Relaxed structures: Pn-3m Ag2O(110) on F-43m ZnSe(110)

2 cells of Ag2O(110) on 3 of ZnSe(110), with [1-10] along [1-1-2]; the film is strained by +3.4% and +3.4% in the plane and −6.8% along its normal. The learned potential PET-MAD placed the film on the substrate, for up to three pairs of terminations. DFT then relaxed up to 6 Å on each side of the interface, with the rest of the substrate held and the rest of the film rigid, and the same atoms of each slab alone.

The interface (56 Ag, 28 O, 30 Se and 30 Zn atoms), relaxed in r2SCAN+rVV10:
144
Lattice="3.9914 5.6447 0 -7.9828 5.6447 0 0 0 53.76" pbc="T T F"
Se -3.995 4.356 7.017
Se -0.003 4.356 7.017
Se -3.995 10.001 7.017
Zn -2 3.236 7.649
Zn 1.991 3.236 7.649
Zn -2 8.88 7.649
Zn -3.991 5.633 9.086
Zn 0.001 5.633 9.086
Zn -3.991 11.277 9.086
Se -5.988 7.052 9.187
Se -1.996 7.052 9.187
Se 1.995 7.052 9.187
Se -3.991 4.252 11.142
Se 0 4.252 11.142
Se -3.991 9.897 11.142
Zn -1.994 2.833 11.185
Zn 1.997 2.833 11.185
Zn -1.994 8.478 11.185
Zn 0 0 13.155
Se -1.996 1.411 13.155
Zn -3.991 5.645 13.155
Zn 0 5.645 13.155
Se -5.987 7.056 13.155
Se -1.996 7.056 13.155
Zn -1.996 2.822 15.151
Zn 1.996 2.822 15.151
Se -3.991 4.234 15.151
Se 0 4.234 15.151
Zn -1.996 8.467 15.151
Se -3.991 9.878 15.151
Zn 0 0 17.146
Se -1.996 1.411 17.146
Zn -3.991 5.645 17.146
Zn 0 5.645 17.146
Se -5.987 7.056 17.146
Se -1.996 7.056 17.146
Zn -1.996 2.822 19.142
Zn 1.996 2.822 19.142
Se -3.991 4.234 19.142
Se 0 4.234 19.142
Zn -1.996 8.467 19.142
Se -3.991 9.878 19.142
Zn -7.964 5.639 21.146
Zn -4.007 5.649 21.128
Se -2.001 7.028 21.11
Se 1.996 7.015 21.102
Se -5.986 7.078 21.141
Zn -0.01 5.606 21.177
Zn -2.006 2.797 23.058
Zn 2.01 2.875 23.114
Se -4.014 4.166 23.061
Zn -2.014 8.392 23.118
Se -0.02 4.226 23.215
Se -3.954 9.911 23.183
Se 1.904 7.009 25.031
Zn 0.021 0.162 25.116
Zn -3.905 5.441 25.096
Se -5.862 7.054 25.069
Se -2.071 7.093 25.145
Zn -0.143 5.665 25.242
Ag -4.42 8.751 26.376
Ag -1.523 3.212 26.558
O -3.718 4.334 26.7
O -0.082 4.769 26.982
O -3.966 10.958 26.977
Ag -1.482 8.897 27.242
Ag 1.002 2.315 27.449
Ag 1.959 5.177 27.617
Ag -3.629 6.147 27.806
O -3.156 8.114 28.329
Ag -6.787 5.411 28.673
Ag -0.893 5.594 28.716
Ag -3.172 3.465 28.834
Ag -4.851 8.715 29.271
O -2.085 2.117 30.142
Ag -0.13 2.772 30.249
O -5.693 5.031 30.413
Ag 1.77 5.707 30.435
O -1.785 6.455 30.395
Ag -1.699 8.557 30.424
Ag -3.756 5.776 30.598
O 1.702 3.623 30.658
Ag -2.883 2.765 31.977
Ag -6.874 5.587 31.977
Ag -0.87 5.588 31.971
Ag -4.861 8.41 31.971
O 0.027 0.713 33.539
Ag 0.116 2.768 33.535
O -3.964 3.535 33.539
O 0.206 4.821 33.535
Ag -3.875 5.59 33.535
Ag 2.115 5.581 33.538
O -3.785 7.643 33.535
Ag -1.876 8.404 33.538
Ag -2.866 2.766 35.086
Ag -6.857 5.588 35.086
Ag -0.887 5.587 35.092
Ag -4.878 8.409 35.092
Ag 2.112 5.59 36.649
Ag -1.879 8.412 36.649
O -1.789 1.998 36.65
Ag 0.119 2.759 36.653
O 2.023 3.535 36.653
O -5.781 4.821 36.65
Ag -3.872 5.582 36.653
O -1.969 6.358 36.653
Ag -2.883 2.765 38.207
Ag -6.874 5.587 38.207
Ag -0.87 5.588 38.2
Ag -4.861 8.41 38.2
O 0.027 0.713 39.768
Ag 0.116 2.768 39.764
O -3.964 3.535 39.768
O 0.206 4.821 39.765
Ag -3.875 5.59 39.764
Ag 2.115 5.581 39.768
O -3.785 7.643 39.765
Ag -1.876 8.404 39.768
Ag -2.866 2.766 41.315
Ag -6.857 5.588 41.315
Ag -0.887 5.587 41.322
Ag -4.878 8.409 41.322
Ag 0.084 2.796 42.895
O 2.018 3.555 42.862
Ag -3.907 5.618 42.895
Ag 2.092 5.632 42.892
O -1.973 6.377 42.862
Ag -1.9 8.454 42.892
O -1.865 2.067 42.974
O -5.856 4.89 42.974
Ag -0.672 5.47 44.261
Ag -4.664 8.292 44.261
Ag -3.013 2.894 44.512
Ag -7.004 5.716 44.512
Ag -0.184 2.907 45.933
Ag -4.175 5.73 45.933
Ag 1.927 5.895 45.934
Ag -2.064 8.718 45.934
O -0.134 0.879 46.02
O -4.125 3.701 46.02
O 0.093 4.953 46.199
O -3.899 7.775 46.199
Ag 2.347 3.36 46.731
Ag -1.645 6.182 46.731

The strained slab of Pn-3m Ag2O(110) alone (56 Ag and 28 O atoms), relaxed in r2SCAN+rVV10:
84
Lattice="3.9914 5.6447 0 -7.9828 5.6447 0 0 0 33.6" pbc="T T F"
Ag -5.926 6.96 6.867
Ag 0.047 6.973 6.864
O 0.011 0.711 7.181
O -4.035 3.46 7.177
O 0.158 4.842 7.179
O -3.887 7.588 7.177
Ag -0.213 2.798 7.482
Ag 2.199 5.326 7.484
Ag -3.648 5.502 7.486
Ag -2.09 8.631 7.487
Ag -2.93 2.956 8.891
Ag -0.949 5.338 8.895
Ag -7.137 5.478 8.898
Ag -4.731 8.465 8.89
O -1.823 2.081 10.432
O 2.053 3.574 10.427
O -5.937 4.724 10.433
O -2.064 6.22 10.427
Ag 0.113 2.837 10.476
Ag -3.999 5.465 10.476
Ag 2.125 5.651 10.48
Ag -2.009 8.293 10.477
Ag -2.956 2.729 12.012
Ag -6.947 5.551 12.012
Ag -0.943 5.552 12.005
Ag -4.934 8.374 12.005
O -0.046 0.677 13.573
Ag 0.043 2.731 13.569
O -4.037 3.499 13.573
O 0.133 4.785 13.569
Ag 2.042 5.545 13.572
Ag -3.948 5.554 13.569
O -3.858 7.607 13.569
Ag -1.949 8.368 13.572
Ag -2.939 2.729 15.12
Ag -6.93 5.552 15.12
Ag -0.96 5.551 15.127
Ag -4.951 8.373 15.127
O -1.862 1.962 16.684
Ag 0.046 2.723 16.687
O 1.95 3.499 16.688
O -5.854 4.785 16.684
Ag -3.945 5.545 16.687
Ag 2.039 5.554 16.684
O -2.042 6.321 16.688
Ag -1.952 8.376 16.684
Ag -2.956 2.729 18.241
Ag -6.947 5.551 18.241
Ag -0.943 5.552 18.235
Ag -4.934 8.374 18.235
O -0.046 0.677 19.802
Ag 0.043 2.731 19.799
O -4.037 3.499 19.802
O 0.133 4.785 19.799
Ag 2.042 5.545 19.802
Ag -3.948 5.554 19.799
O -3.858 7.607 19.799
Ag -1.949 8.368 19.802
Ag -2.939 2.729 21.35
Ag -6.93 5.552 21.35
Ag -0.96 5.551 21.356
Ag -4.951 8.373 21.356
Ag 0.011 2.76 22.929
O 1.945 3.519 22.896
Ag -3.98 5.582 22.929
Ag 2.019 5.596 22.926
O -2.046 6.341 22.896
Ag -1.973 8.418 22.926
O -1.938 2.031 23.008
O -5.929 4.854 23.008
Ag -0.745 5.433 24.295
Ag -4.737 8.256 24.295
Ag -3.086 2.858 24.546
Ag -7.077 5.68 24.546
Ag -0.257 2.871 25.967
Ag -4.248 5.693 25.967
Ag 1.854 5.859 25.968
Ag -2.137 8.682 25.968
O -0.207 0.843 26.054
O -4.198 3.665 26.054
O 0.02 4.917 26.233
O -3.972 7.739 26.233
Ag 2.274 3.324 26.765
Ag -1.718 6.146 26.765
